Relaxed structures: I4/mmm ZrH2(101) on P21/c As2Se3(010)

11 cells of ZrH2(101) on 2 of As2Se3(010), with [31-3] along [100]; the film is strained by +0.0% and −4.4% in the plane and +2.1% along its normal. The learned potential PET-MAD placed the film on the substrate, for up to three pairs of terminations. DFT then relaxed up to 6 Å on each side of the interface, with the rest of the substrate held and the rest of the film rigid, and the same atoms of each slab alone.

The interface (40 As, 88 H, 60 Se and 44 Zr atoms), relaxed in r2SCAN+rVV10:
232
Lattice="8.6126 0 0 -0.1093 12.1222 0 0 0 50.4" pbc="T T F"
Se 2.314 10.37 7.513
Se 6.62 10.37 7.513
Se 2.379 4.961 7.669
Se 6.686 4.961 7.669
As 3.853 12.05 8.362
As 8.16 12.05 8.362
As 3.94 3.297 8.505
As 8.246 3.297 8.505
Se 0.331 7.639 8.562
Se 4.638 7.639 8.562
Se 2.532 1.573 9.501
Se 6.838 1.573 9.501
As 1.745 9.346 9.596
As 6.052 9.346 9.596
As 1.745 6.024 9.715
As 6.051 6.024 9.715
Se 0.171 11.004 10.42
Se 4.478 11.004 10.42
Se 0.216 4.325 10.597
Se 4.523 4.325 10.597
Se 4.123 7.921 12.497
Se 8.43 7.921 12.497
Se 4.177 1.185 12.782
Se 8.484 1.185 12.782
As 2.615 6.195 13.345
As 6.922 6.195 13.345
As 2.608 2.859 13.563
As 6.914 2.859 13.563
Se 1.806 10.65 13.609
Se 6.112 10.65 13.609
Se 4.013 4.589 14.57
Se 8.32 4.589 14.57
As 0.4 8.92 14.616
As 4.707 8.92 14.616
As 0.517 0.134 14.834
As 4.823 0.134 14.834
Se 1.97 7.246 15.397
Se 6.276 7.246 15.397
Se 2.025 1.86 15.682
Se 6.331 1.86 15.682
Se 2.172 10.262 17.488
Se 6.478 10.262 17.488
Se 2.227 4.877 17.773
Se 6.534 4.877 17.773
As 3.68 11.988 18.336
As 7.987 11.988 18.336
As 3.797 3.203 18.554
As 8.103 3.203 18.554
Se 0.184 7.533 18.6
Se 4.49 7.533 18.6
Se 2.392 1.472 19.561
Se 6.698 1.472 19.561
As 1.589 9.264 19.607
As 5.895 9.264 19.607
As 1.582 5.927 19.825
As 5.888 5.927 19.825
Se 0.02 10.938 20.388
Se 4.326 10.938 20.388
Se 0.074 4.201 20.673
Se 4.38 4.201 20.673
Se 4.123 7.921 22.479
Se 8.43 7.921 22.479
Se 4.177 1.185 22.764
Se 8.484 1.185 22.764
As 2.615 6.195 23.326
As 6.922 6.195 23.326
As 2.608 2.859 23.545
As 6.914 2.859 23.545
Se 1.806 10.65 23.591
Se 6.112 10.65 23.591
Se 4.013 4.589 24.552
Se 8.32 4.589 24.552
As 0.4 8.92 24.598
As 4.707 8.92 24.598
As 0.517 0.134 24.816
As 4.823 0.134 24.816
Se 1.97 7.246 25.379
Se 6.276 7.246 25.379
Se 2.025 1.86 25.664
Se 6.331 1.86 25.664
Se 2.139 10.5 27.648
As 3.711 3.458 27.713
Se 7.181 9.985 27.744
As 0.031 11.659 27.78
Se 2.377 5.295 28.241
Se 5.887 4.473 28.444
As 3.887 12.04 28.404
As 7.388 2.689 29.081
Se 2.706 1.751 29.209
Se 8.282 7.18 30.479
Se 4.66 7.66 30.627
Se 3.837 10.861 30.61
Se 6.076 1.595 30.692
Se 0.472 3.442 30.841
As 1.56 5.536 30.751
As 5.955 9.733 30.773
As 6.299 5.921 31.027
Se -0.015 11.783 31.171
As 0.851 9.548 31.309
Se 3.953 4.16 31.495
H 3.045 0.719 32.673
H 6.097 11.696 32.727
H 1.526 7.34 32.828
H 6.952 8.355 32.796
H 3.728 9.445 32.836
H 8.555 1.776 32.889
H 7.699 5.016 32.896
H 5.381 2.816 33.076
H 2.126 3.881 33.103
H 4.549 6.203 33.107
Zr 7.424 10.244 33.247
Zr 8.206 6.927 33.324
Zr 5.067 8.041 33.35
Zr 6.641 1.408 33.414
Zr 2.667 5.779 33.413
Zr 4.223 11.371 33.379
Zr 1.226 0.312 33.505
Zr 5.82 4.703 33.46
Zr 3.501 2.502 33.562
Zr 0.29 3.603 33.569
Zr 1.971 9.115 33.694
H 0.638 10.572 33.745
H 4.792 1.05 34.218
H 6.351 6.583 34.223
H 3.238 7.614 34.227
H -0.005 8.743 34.239
H 5.545 9.913 34.16
H 7.811 12.074 34.215
H 1.618 2.153 34.3
H 7.046 3.251 34.273
H 3.955 4.372 34.327
H 0.81 5.499 34.25
H 2.437 11.027 34.256
H 8.116 6.96 35.522
H 4.993 8.032 35.531
H 7.321 10.246 35.485
H 4.185 11.359 35.535
H 1.131 0.311 35.604
H 6.592 1.425 35.572
H 3.442 2.545 35.625
H 5.781 4.748 35.578
H 2.643 5.843 35.554
H 0.307 3.646 35.665
H 1.823 9.173 35.71
Zr 4.741 1.082 36.326
Zr 3.91 4.412 36.343
Zr 0.76 5.529 36.33
Zr 6.255 6.618 36.301
Zr 3.137 7.688 36.344
Zr -0.071 8.812 36.331
Zr 5.438 9.904 36.269
Zr 7.753 12.095 36.317
Zr 1.571 2.194 36.38
Zr 7.039 3.292 36.352
Zr 2.326 11.033 36.386
H 2.853 0.771 37.102
H 8.287 1.845 37.098
H 5.149 2.956 37.093
H 2.012 4.076 37.094
H 7.486 5.167 37.083
H 4.377 6.264 37.087
H 1.216 7.385 37.09
H 6.663 8.476 37.081
H 3.57 9.565 37.098
H 0.407 10.675 37.076
H 5.867 11.759 37.075
H 7.71 0.067 38.439
H 4.569 1.169 38.439
H 1.427 2.271 38.439
H 6.898 3.373 38.439
H 3.756 4.475 38.439
H 0.614 5.577 38.439
H 6.085 6.679 38.439
H 2.943 7.781 38.439
H 8.414 8.883 38.439
H 5.272 9.985 38.439
H 2.13 11.088 38.439
Zr 2.677 0.82 39.171
Zr 8.148 1.922 39.171
Zr 5.006 3.024 39.171
Zr 1.864 4.126 39.171
Zr 7.335 5.228 39.171
Zr 4.193 6.33 39.171
Zr 1.052 7.432 39.171
Zr 6.522 8.534 39.171
Zr 3.381 9.636 39.171
Zr 0.239 10.738 39.171
Zr 5.71 11.84 39.171
H 0.772 0.483 39.978
H 6.243 1.586 39.978
H 3.101 2.688 39.978
H 8.572 3.79 39.978
H 5.43 4.892 39.978
H 2.288 5.994 39.978
H 7.759 7.096 39.978
H 4.617 8.198 39.978
H 1.476 9.3 39.978
H 6.946 10.402 39.978
H 3.805 11.504 39.978
H 2.419 0.932 41.321
H 7.89 2.034 41.321
H 4.748 3.136 41.321
H 1.606 4.238 41.321
H 7.077 5.34 41.321
H 3.935 6.442 41.321
H 0.793 7.544 41.321
H 6.264 8.646 41.321
H 3.122 9.748 41.321
H -0.019 10.85 41.321
H 5.451 11.952 41.321
Zr 0.523 0.595 42.021
Zr 5.994 1.697 42.021
Zr 2.852 2.799 42.021
Zr 8.323 3.901 42.021
Zr 5.181 5.003 42.021
Zr 2.039 6.105 42.021
Zr 7.51 7.207 42.021
Zr 4.368 8.309 42.021
Zr 1.226 9.411 42.021
Zr 6.697 10.513 42.021
Zr 3.555 11.615 42.021
H 7.276 0.244 42.913
H 4.134 1.346 42.913
H 0.993 2.448 42.913
H 6.463 3.55 42.913
H 3.322 4.652 42.913
H 0.18 5.755 42.913
H 5.651 6.856 42.913
H 2.509 7.958 42.913
H 7.98 9.06 42.913
H 4.838 10.163 42.913
H 1.696 11.265 42.913

The strained slab of I4/mmm ZrH2(101) alone (88 H and 44 Zr atoms), relaxed in r2SCAN+rVV10:
132
Lattice="8.6126 0 0 -0.1093 12.1222 0 0 0 24" pbc="T T F"
H 3.235 0.533 6.845
H 0.094 1.635 6.845
H 5.564 2.737 6.845
H 2.423 3.839 6.845
H 7.893 4.941 6.845
H 4.752 6.043 6.845
H 1.61 7.145 6.845
H 7.081 8.247 6.845
H 3.939 9.349 6.845
H 0.797 10.451 6.845
H 6.268 11.553 6.845
Zr 1.377 0.184 7.742
Zr 6.848 1.286 7.742
Zr 3.706 2.388 7.742
Zr 0.565 3.49 7.742
Zr 6.035 4.592 7.742
Zr 2.893 5.694 7.742
Zr 8.364 6.796 7.742
Zr 5.223 7.898 7.742
Zr 2.081 9 7.742
Zr 7.552 10.102 7.742
Zr 4.41 11.204 7.742
H 4.956 0.952 8.454
H 1.814 2.054 8.454
H 7.285 3.156 8.454
H 4.143 4.258 8.454
H 1.001 5.36 8.454
H 6.472 6.462 8.454
H 3.33 7.564 8.454
H 0.188 8.666 8.454
H 5.659 9.768 8.454
H 2.517 10.87 8.454
H 7.988 11.972 8.454
H 1.209 0.287 9.774
H 6.68 1.389 9.774
H 3.538 2.491 9.774
H 0.396 3.593 9.775
H 5.867 4.695 9.774
H 2.725 5.797 9.774
H 8.196 6.899 9.775
H 5.054 8.001 9.774
H 1.912 9.103 9.775
H 7.383 10.205 9.774
H 4.241 11.307 9.775
Zr 4.78 1.058 10.582
Zr 1.638 2.16 10.582
Zr 7.109 3.262 10.582
Zr 3.967 4.364 10.582
Zr 0.826 5.466 10.582
Zr 6.296 6.568 10.582
Zr 3.155 7.67 10.582
Zr 0.013 8.772 10.582
Zr 5.484 9.874 10.582
Zr 2.342 10.976 10.582
Zr 7.812 12.078 10.582
H 2.882 0.725 11.322
H 8.353 1.827 11.322
H 5.211 2.929 11.322
H 2.069 4.031 11.322
H 7.54 5.133 11.322
H 4.398 6.235 11.322
H 1.256 7.337 11.322
H 6.727 8.439 11.322
H 3.586 9.541 11.322
H 0.444 10.643 11.322
H 5.915 11.745 11.322
H 7.683 0.085 12.664
H 4.541 1.187 12.664
H 1.4 2.289 12.664
H 6.87 3.391 12.664
H 3.729 4.493 12.664
H 0.587 5.595 12.664
H 6.058 6.697 12.664
H 2.916 7.799 12.664
H 8.387 8.902 12.664
H 5.245 10.003 12.664
H 2.103 11.105 12.664
Zr 2.65 0.838 13.396
Zr 8.121 1.94 13.396
Zr 4.979 3.042 13.396
Zr 1.837 4.144 13.396
Zr 7.308 5.246 13.396
Zr 4.166 6.348 13.396
Zr 1.024 7.45 13.396
Zr 6.495 8.552 13.396
Zr 3.353 9.654 13.396
Zr 0.212 10.756 13.396
Zr 5.682 11.858 13.396
H 0.745 0.501 14.203
H 6.216 1.604 14.203
H 3.074 2.706 14.203
H 8.545 3.808 14.203
H 5.403 4.91 14.203
H 2.261 6.012 14.203
H 7.732 7.114 14.203
H 4.59 8.216 14.203
H 1.448 9.318 14.203
H 6.919 10.42 14.203
H 3.778 11.522 14.203
H 2.392 0.95 15.546
H 7.862 2.052 15.546
H 4.721 3.154 15.546
H 1.579 4.256 15.546
H 7.05 5.358 15.546
H 3.908 6.46 15.546
H 0.766 7.562 15.546
H 6.237 8.664 15.546
H 3.095 9.766 15.546
H -0.047 10.868 15.546
H 5.424 11.97 15.546
Zr 0.496 0.613 16.247
Zr 5.966 1.715 16.247
Zr 2.825 2.817 16.247
Zr 8.296 3.919 16.247
Zr 5.154 5.021 16.247
Zr 2.012 6.123 16.247
Zr 7.483 7.225 16.247
Zr 4.341 8.327 16.247
Zr 1.199 9.429 16.247
Zr 6.67 10.531 16.247
Zr 3.528 11.633 16.247
H 7.249 0.262 17.139
H 4.107 1.364 17.139
H 0.965 2.466 17.139
H 6.436 3.568 17.139
H 3.294 4.67 17.139
H 0.153 5.772 17.139
H 5.623 6.875 17.139
H 2.482 7.976 17.139
H 7.952 9.079 17.139
H 4.811 10.181 17.139
H 1.669 11.283 17.139
